Relaxed surfaces of InGaRh2 (Fm-3m)

Miller indices refer to the conventional cell with roughly a = 6.2 Å. A slab's termination, or an adsorbate's site, needn't be the most stable one. Unless it was free, the lattice is the bulk crystal's, which may come from another functional.

A (110) slab (7 Ga, 7 In and 14 Rh atoms), relaxed in r2SCAN:
28
Lattice="4.3991 0 0 0 6.2213 0 0 0 27.5374" pbc="T T F"
In 0 0 6.82
Ga 0 3.111 7.16
Rh 2.2 1.564 7.31
Rh 2.2 4.657 7.31
Ga 2.2 0 9.294
Rh 0 1.53 9.415
In 2.2 3.111 9.409
Rh 0 4.691 9.415
Ga 0 3.111 11.53
In 0 0 11.573
Rh 2.2 1.547 11.598
Rh 2.2 4.674 11.598
Ga 2.2 0 13.769
Rh 0 1.562 13.769
In 2.2 3.111 13.769
Rh 0 4.659 13.769
Rh 2.2 1.547 15.939
Rh 2.2 4.674 15.939
In 0 0 15.964
Ga 0 3.111 16.007
Rh 0 1.53 18.122
In 2.2 3.111 18.128
Rh 0 4.691 18.122
Ga 2.2 0 18.243
Rh 2.2 1.564 20.227
Rh 2.2 4.657 20.227
Ga 0 3.111 20.378
In 0 0 20.718

A (331) slab (16 Ga, 16 In and 32 Rh atoms), relaxed in r2SCAN:
64
Lattice="8.7983 0 0 2.1996 9.5877 0 0 0 25.7581" pbc="T T F"
Ga 4.395 2.767 7.449
In 6.6 9.202 7.458
In 2.195 9.567 7.665
Rh 2.386 1.281 7.79
Rh 6.407 1.292 7.779
Rh 4.358 7.98 8.387
Rh 8.835 8.021 8.424
Ga 2.205 6.59 8.576
Ga 6.58 6.554 8.588
In 2.084 3.587 9.015
In 6.708 3.58 9.029
Rh 4.403 4.997 8.988
Rh 8.789 5.201 9.103
Rh 8.8 1.997 9.664
Rh 4.398 2.032 9.802
Ga 2.208 0.45 10.05
Ga 6.59 0.478 10.052
Rh 6.589 8.621 10.44
Rh 2.212 8.596 10.456
In 4.409 7.038 10.775
In 8.79 7.104 10.841
Rh 2.211 5.522 11.076
Rh 6.586 5.501 11.121
Ga 4.403 4.028 11.386
Ga 8.793 4.008 11.381
Rh 2.207 2.544 11.734
Rh 6.593 2.545 11.756
In 4.393 1.036 12.234
In 8.806 1.065 12.157
Rh 4.396 9.105 12.53
Rh 8.806 9.148 12.54
Ga 2.214 7.57 12.882
Ga 6.585 7.568 12.876
Rh 4.403 6.034 13.228
Rh 8.79 5.991 13.219
In 2.205 4.515 13.524
In 6.59 4.486 13.601
Rh 4.391 3.006 14.024
Rh 8.804 3.006 14.002
Ga 2.195 1.523 14.373
Ga 6.604 1.543 14.377
Rh 0.013 0.049 14.637
Rh 4.387 0.029 14.682
In 8.807 8.035 14.917
In 4.39 8.1 14.983
Rh 2.209 6.518 15.318
Rh 6.586 6.542 15.302
Ga 4.39 5.101 15.708
Ga 8.807 5.073 15.706
Rh 2.201 3.519 15.957
Rh 6.597 3.554 16.094
Rh 6.607 0.35 16.655
In 4.514 1.964 16.743
In 8.689 1.971 16.729
Rh 2.195 0.554 16.77
Ga 6.593 8.549 17.182
Ga 2.218 8.584 17.17
Rh 8.762 7.117 17.334
Rh 4.44 7.158 17.371
Rh 4.213 4.27 17.968
Rh 8.99 4.259 17.979
In 6.604 5.571 18.093
Ga 2.204 2.784 18.309
In 2.199 5.937 18.3

A (210) slab (16 Ga, 16 In and 32 Rh atoms), relaxed in r2SCAN:
64
Lattice="6.2213 0 0 0 13.9113 0 0 0 25.469" pbc="T T F"
In 0 13.739 7.198
Ga 0 6.631 7.467
Rh 1.574 4.836 8.14
Rh 4.647 4.836 8.14
In 0 9.616 8.141
Rh 1.533 11.721 8.075
Rh 4.689 11.721 8.075
In 3.111 2.657 8.194
Ga 0 2.889 8.578
Ga 3.111 9.738 8.571
Rh 1.557 7.722 9.24
Rh 4.664 7.722 9.24
Rh 1.506 0.824 9.255
Rh 4.716 0.824 9.255
Ga 3.111 5.658 9.906
Ga 0 12.505 9.942
In 3.111 12.665 9.887
In 0 5.59 10.108
Rh 1.589 3.469 10.707
Rh 4.632 3.469 10.707
Rh 1.554 10.439 10.651
Rh 4.668 10.439 10.651
Ga 0 8.393 11.223
Ga 3.111 1.426 11.294
In 3.111 8.352 11.333
In 0 1.406 11.354
Rh 1.557 13.224 12.025
Rh 4.664 13.224 12.025
Rh 1.589 6.271 12.1
Rh 4.632 6.271 12.1
In 0 11.131 12.707
Ga 3.111 11.148 12.681
Ga 0 4.154 12.788
In 3.111 4.171 12.762
Rh 1.554 2.079 13.444
Rh 4.668 2.079 13.444
Rh 1.521 9.031 13.369
Rh 4.7 9.031 13.369
In 0 6.951 14.136
In 3.111 13.896 14.115
Ga 3.111 6.909 14.246
Ga 0 13.877 14.175
Rh 1.557 4.864 14.819
Rh 4.664 4.864 14.819
Rh 1.521 11.833 14.762
Rh 4.7 11.833 14.762
In 3.111 9.713 15.361
Ga 3.111 2.798 15.527
In 0 2.638 15.582
Ga 0 9.644 15.563
Rh 1.605 0.567 16.214
Rh 4.616 0.567 16.214
Rh 1.553 7.581 16.229
Rh 4.668 7.581 16.229
Ga 0 5.564 16.898
Ga 3.111 12.413 16.891
In 3.111 5.687 17.328
Rh 1.537 10.466 17.329
Rh 4.685 10.466 17.329
In 0 12.645 17.275
Rh 1.578 3.581 17.394
Rh 4.643 3.581 17.394
Ga 3.111 8.671 18.002
In 3.111 1.564 18.271

A (221) slab (20 Ga, 20 In and 40 Rh atoms), relaxed in r2SCAN:
80
Lattice="8.7983 0 0 0 13.1974 0 0 0 24.7088" pbc="T T F"
Rh 2.191 1.205 7.505
Rh 4.455 7.978 7.457
In 8.7 13.158 7.548
In 4.493 13.186 7.569
Ga 2.413 6.66 7.848
Ga 6.474 6.6 7.859
In 6.589 3.486 8.347
Rh 2.186 11.637 8.345
In 2.17 3.652 8.394
Rh 8.702 5.102 8.399
Rh 6.598 11.71 8.392
Rh 4.432 5.092 8.46
Ga 4.388 10.234 8.529
Ga 0.008 10.274 8.693
Rh 8.754 2.159 9.247
Rh 4.422 2.211 9.276
Rh 2.197 8.834 9.281
Rh 6.611 8.862 9.277
In 8.797 7.401 9.566
Ga 6.591 0.733 9.732
Ga 2.202 0.703 9.811
In 4.408 7.351 9.908
Rh 2.162 5.851 10.309
Rh 6.621 5.862 10.349
Rh 4.412 12.488 10.305
Rh 8.786 12.478 10.329
Ga 4.398 4.352 10.818
Ga 8.79 4.358 10.767
In 2.213 11.003 10.826
In 6.593 11.011 10.871
Rh 2.183 2.963 11.288
Rh 6.606 2.951 11.261
Rh 8.789 9.516 11.292
Rh 4.418 9.567 11.382
In 4.417 1.493 11.823
In 8.778 1.503 11.813
Ga 2.175 8.055 11.791
Ga 6.625 8.069 11.799
Rh 2.202 0.049 12.303
Rh 0.001 6.595 12.274
Rh 6.597 0.003 12.435
Rh 4.397 6.55 12.406
In 2.181 5.106 12.886
In 6.619 5.095 12.896
Ga 4.423 11.741 12.918
Ga 8.772 11.727 12.91
Rh 2.181 10.229 13.327
Rh 4.415 3.636 13.421
Rh 8.791 3.648 13.448
Rh 6.608 10.28 13.417
In 0.006 8.785 13.838
Ga 2.201 2.247 13.89
Ga 6.607 2.24 13.942
In 4.386 8.793 13.883
Rh 4.437 0.747 14.4
Rh 8.776 0.737 14.36
Rh 2.186 7.309 14.404
Rh 6.611 7.318 14.38
In 2.191 12.445 14.8
Ga 4.397 5.895 14.898
Ga 0.008 5.866 14.977
In 6.6 12.395 15.143
Rh 2.177 4.387 15.433
Rh 8.785 10.934 15.432
Rh 4.402 10.962 15.428
Rh 6.643 4.439 15.462
Ga 6.591 9.522 16.016
Rh 2.167 1.507 16.249
Ga 2.211 9.562 16.18
Rh 6.695 1.496 16.31
In 4.429 2.946 16.315
Rh 0.001 8.086 16.317
In 0.01 3.113 16.362
Rh 4.413 8.159 16.364
Ga 0.124 -0.001 16.85
Ga 4.186 13.136 16.86
In 2.106 6.61 17.14
Rh 4.408 5.394 17.203
In 6.697 6.638 17.161
Rh 2.143 11.818 17.252
